Relaxed structures: Pnma NaMgF3(001) on I4mm BaSrTi2O6(100) [perovskite (110)]

1 cell of NaMgF3(001) on 1 of BaSrTi2O6(100), with [100] along [010]; the film is strained by +5.0% and +2.5% in the plane and −2.8% along its normal. The learned potential PET-MAD placed the film on the substrate, for up to three pairs of terminations. DFT then relaxed up to 6 Å on each side of the interface, with the rest of the substrate held and the rest of the film rigid, and the same atoms of each slab alone.

The interface (7 Ba, 42 F, 14 Mg, 14 Na, 42 O, 7 Sr and 14 Ti atoms), relaxed in r2SCAN+rVV10:
140
Lattice="5.5771 0 0 0 7.928 0 0 0 50.4" pbc="T T F"
O 1.207 2.054 6.683
O 4.337 5.779 6.682
Ba 5.574 7.88 7.605
O 2.77 7.865 7.727
Ti 2.512 1.963 7.843
O 2.804 3.895 7.842
Sr 5.548 3.917 7.854
Ti 3.041 5.895 7.851
O 1.213 5.858 9.037
O 4.341 1.905 9.058
O 1.497 1.866 9.332
O 4.062 5.955 9.338
Ti 5.515 1.982 10.568
Ba 2.774 3.931 10.608
O 5.566 3.871 10.564
Ti 0.052 5.98 10.565
O 0.016 7.843 10.575
Sr 2.796 7.917 10.6
O 1.398 1.908 11.97
O 4.179 1.908 11.97
O 1.391 5.872 11.977
O 4.186 5.872 11.977
Ti 2.788 1.984 13.368
O 2.788 3.88 13.368
Sr 0 3.954 13.368
Ti 2.788 5.948 13.368
O 2.788 7.844 13.368
Ba 0 7.895 13.368
O 1.398 1.908 14.766
O 4.179 1.908 14.766
O 1.391 5.872 14.759
O 4.186 5.872 14.759
Ti 0 1.984 16.157
O 0 3.88 16.157
Ba 2.788 3.931 16.157
Ti 0 5.948 16.157
O 0 7.844 16.157
Sr 2.788 7.918 16.157
O 1.398 1.908 17.547
O 4.179 1.908 17.547
O 1.391 5.872 17.555
O 4.186 5.872 17.555
Ti 2.788 1.984 18.945
O 2.788 3.88 18.945
Sr 0 3.954 18.945
Ti 2.788 5.948 18.945
O 2.788 7.844 18.945
Ba 0 7.895 18.945
O 1.433 1.906 20.33
O 1.42 5.867 20.318
O 4.21 1.924 20.354
O 4.21 5.864 20.352
Ti 5.539 1.977 21.735
Ba 2.795 3.929 21.726
Ti 5.54 5.959 21.736
O 0.022 7.845 21.716
Sr 2.773 7.911 21.724
O 0.048 3.876 21.77
O 1.503 1.843 23.078
O 1.508 5.959 23.072
O 4.301 1.891 23.165
O 4.313 5.886 23.179
O 2.896 3.885 24.449
Ti 2.646 1.997 24.529
Sr 5.499 3.924 24.493
Ti 2.647 5.912 24.53
Ba 5.561 7.886 24.543
O 2.858 7.837 24.675
O 1.348 2.087 25.767
O 1.345 5.702 25.755
F 4.171 2.098 26.053
F 4.168 5.677 26.059
Na 2.63 3.94 27.113
Na 3.006 7.89 27.239
F 5.451 7.863 27.159
Mg 0.154 1.921 27.376
Mg 0.156 5.884 27.371
F 0.209 3.901 27.657
F 1.763 1.51 28.414
F 1.78 6.286 28.396
F 4.551 1.685 28.915
F 4.565 6.113 28.923
F 2.993 3.904 29.437
Na 0.379 7.867 29.807
Mg 2.891 5.878 29.95
Mg 2.887 1.931 29.951
Na 5.342 3.907 30.006
F 2.774 7.867 30.401
F 1.221 2.31 30.957
F 1.221 5.503 30.953
F 4.012 2.326 31.515
F 4.012 5.481 31.516
F 5.501 7.869 32.07
Na 2.565 3.906 32.425
Mg 0.095 1.923 32.527
Mg 0.095 5.886 32.527
Na 3.202 7.869 32.629
F 0.265 3.905 32.985
F 1.756 1.532 33.528
F 1.755 6.277 33.528
F 4.543 1.532 34.088
F 4.543 6.277 34.086
F 3.055 3.904 34.631
Na 0.413 7.869 34.986
Mg 2.883 1.922 35.089
Mg 2.883 5.887 35.088
Na 5.354 3.905 35.19
F 2.711 7.869 35.546
F 1.222 2.314 36.088
F 1.223 5.496 36.089
F 4.011 2.311 36.65
F 4.012 5.498 36.648
F 5.501 7.869 37.191
Na 2.565 3.906 37.547
Mg 0.095 1.923 37.649
Mg 0.095 5.886 37.649
Na 3.202 7.869 37.751
F 0.265 3.905 38.106
F 1.756 1.532 38.65
F 1.755 6.277 38.649
F 4.52 1.554 39.234
F 4.519 6.257 39.231
F 3.043 3.906 39.839
Na 0.373 7.868 40.121
Mg 2.856 1.916 40.255
Na 5.332 3.906 40.298
Mg 2.856 5.896 40.255
F 2.671 7.869 40.698
F 1.097 2.213 41.087
F 1.097 5.598 41.091
F 3.9 2.198 41.93
F 3.899 5.614 41.93
F 5.354 7.873 42.61
Mg 0.117 1.948 42.708
Mg 0.116 5.866 42.708
Na 2.78 7.873 42.992
F 0.05 3.907 43.067
Na 2.524 3.908 43.064
F 1.693 1.769 43.732
F 1.697 6.039 43.727

The strained slab of Pnma NaMgF3(001) alone (42 F, 14 Mg and 14 Na atoms), relaxed in r2SCAN+rVV10:
70
Lattice="5.5771 0 0 0 7.928 0 0 0 30.72" pbc="T T F"
F 4.078 2.076 6.725
F 4.077 5.732 6.726
F 0.129 7.868 7.41
Na 3.253 7.868 7.378
Na 2.989 3.904 7.462
Mg 0.078 1.903 7.741
Mg 0.078 5.905 7.741
F 0.408 3.904 7.864
F 1.87 1.651 8.517
F 1.87 6.159 8.517
F 4.677 1.643 9.369
F 4.676 6.165 9.369
F 3.104 3.904 9.757
Na 0.432 7.868 10.14
Mg 2.91 1.931 10.195
Mg 2.91 5.878 10.195
Na 5.387 3.904 10.322
F 2.716 7.868 10.601
F 1.237 2.297 11.203
F 1.237 5.511 11.203
F 3.987 2.301 11.822
F 3.987 5.507 11.822
F 5.505 7.868 12.334
Na 2.569 3.904 12.689
Mg 0.099 1.922 12.791
Mg 0.098 5.885 12.791
Na 3.206 7.868 12.893
F 0.269 3.904 13.248
F 1.759 1.531 13.792
F 1.759 6.276 13.792
F 4.547 1.531 14.352
F 4.547 6.276 14.35
F 3.059 3.903 14.895
Na 0.417 7.868 15.249
Mg 2.887 1.921 15.353
Mg 2.886 5.886 15.352
Na 5.357 3.904 15.454
F 2.715 7.868 15.809
F 1.226 2.313 16.351
F 1.226 5.495 16.353
F 4.014 2.31 16.914
F 4.016 5.497 16.912
F 5.505 7.868 17.455
Na 2.569 3.904 17.811
Mg 0.099 1.922 17.913
Mg 0.098 5.885 17.913
Na 3.206 7.868 18.015
F 0.269 3.904 18.37
F 1.759 1.531 18.913
F 1.759 6.276 18.913
F 4.524 1.553 19.497
F 4.523 6.256 19.495
F 3.047 3.904 20.103
Na 0.377 7.867 20.385
Mg 2.86 1.915 20.519
Mg 2.859 5.894 20.519
Na 5.335 3.905 20.562
F 2.674 7.868 20.962
F 1.1 2.212 21.351
F 1.101 5.597 21.355
F 3.904 2.197 22.194
F 3.903 5.613 22.194
F 5.358 7.872 22.874
Mg 0.121 1.947 22.972
Mg 0.12 5.865 22.971
F 0.053 3.906 23.331
Na 2.527 3.907 23.328
Na 2.784 7.872 23.255
F 1.697 1.768 23.996
F 1.701 6.038 23.991
